Relaxed structures: R-3m RbLaSe2(0001) on P-3m1 CaI2(0001)

2 cells of RbLaSe2(0001) on 2 of CaI2(0001), with [11-20] along [11-20]; the film is strained by +0.7% and +0.7% in the plane and −0.5% along its normal. The learned potential PET-MAD placed the film on the substrate, for up to three pairs of terminations. DFT then relaxed up to 6 Å on each side of the interface, with the rest of the substrate held and the rest of the film rigid, and the same atoms of each slab alone.

The interface (6 Ca, 12 I, 6 La, 6 Rb and 12 Se atoms), relaxed in r2SCAN+rVV10:
42
Lattice="4.4726 0 0 0 7.7468 0 0 0 57.6" pbc="T T F"
I 2.234 1.289 7.286
I 4.471 5.162 7.286
Ca 2.233 3.868 9.052
Ca 4.469 7.742 9.052
I 4.472 2.583 10.829
I 2.236 6.456 10.829
I 2.236 1.291 14.294
I 0 5.165 14.294
Ca 0 0 16.073
Ca 2.236 3.873 16.073
I 0 2.582 17.852
I 2.236 6.456 17.852
I 2.222 1.282 21.215
I 4.458 5.147 21.242
Ca 4.458 0.003 22.972
Ca 2.222 3.844 23.011
I 2.222 6.463 24.746
I 4.458 2.547 24.774
Rb 4.46 5.165 27.56
Se 2.225 3.85 29.49
Se 4.462 7.704 29.536
La 4.461 2.522 31.078
La 2.225 6.447 31.139
Se 2.225 1.281 32.706
Se 4.462 5.108 32.706
Rb 2.226 3.841 35.022
Rb 4.463 7.714 35.022
Se 4.461 2.548 37.345
Se 2.225 6.421 37.345
La 2.227 1.258 38.944
La 4.463 5.132 38.944
Se 2.228 3.841 40.545
Se 4.464 7.715 40.545
Rb 4.463 2.549 42.867
Rb 2.226 6.423 42.867
Se 2.225 1.257 45.19
Se 4.461 5.13 45.19
La 2.225 3.813 46.762
La 4.46 7.741 46.806
Se 4.465 2.556 48.35
Se 2.227 6.414 48.394
Rb 4.465 5.099 50.378

The strained slab of R-3m RbLaSe2(0001) alone (6 La, 6 Rb and 12 Se atoms), relaxed in r2SCAN+rVV10:
24
Lattice="4.4726 0 0 0 7.7468 0 0 0 36" pbc="T T F"
Rb 4.465 5.177 6.579
Se 2.229 3.867 8.53
Se 4.466 7.698 8.595
La 4.466 2.527 10.122
La 2.23 6.448 10.197
Se 2.23 1.292 11.751
Se 4.466 5.104 11.759
Rb 2.233 3.843 14.067
Rb 4.469 7.717 14.067
Se 4.468 2.551 16.39
Se 2.231 6.424 16.39
La 2.233 1.261 17.989
La 4.469 5.135 17.989
Se 2.234 3.844 19.59
Se 4.47 7.717 19.59
Rb 4.469 2.552 21.911
Rb 2.233 6.426 21.911
Se 2.231 1.26 24.234
Se 4.468 5.133 24.234
La 2.231 3.816 25.807
La 4.467 7.744 25.851
Se 4.472 2.559 27.395
Se 2.233 6.417 27.439
Rb 4.471 5.102 29.423
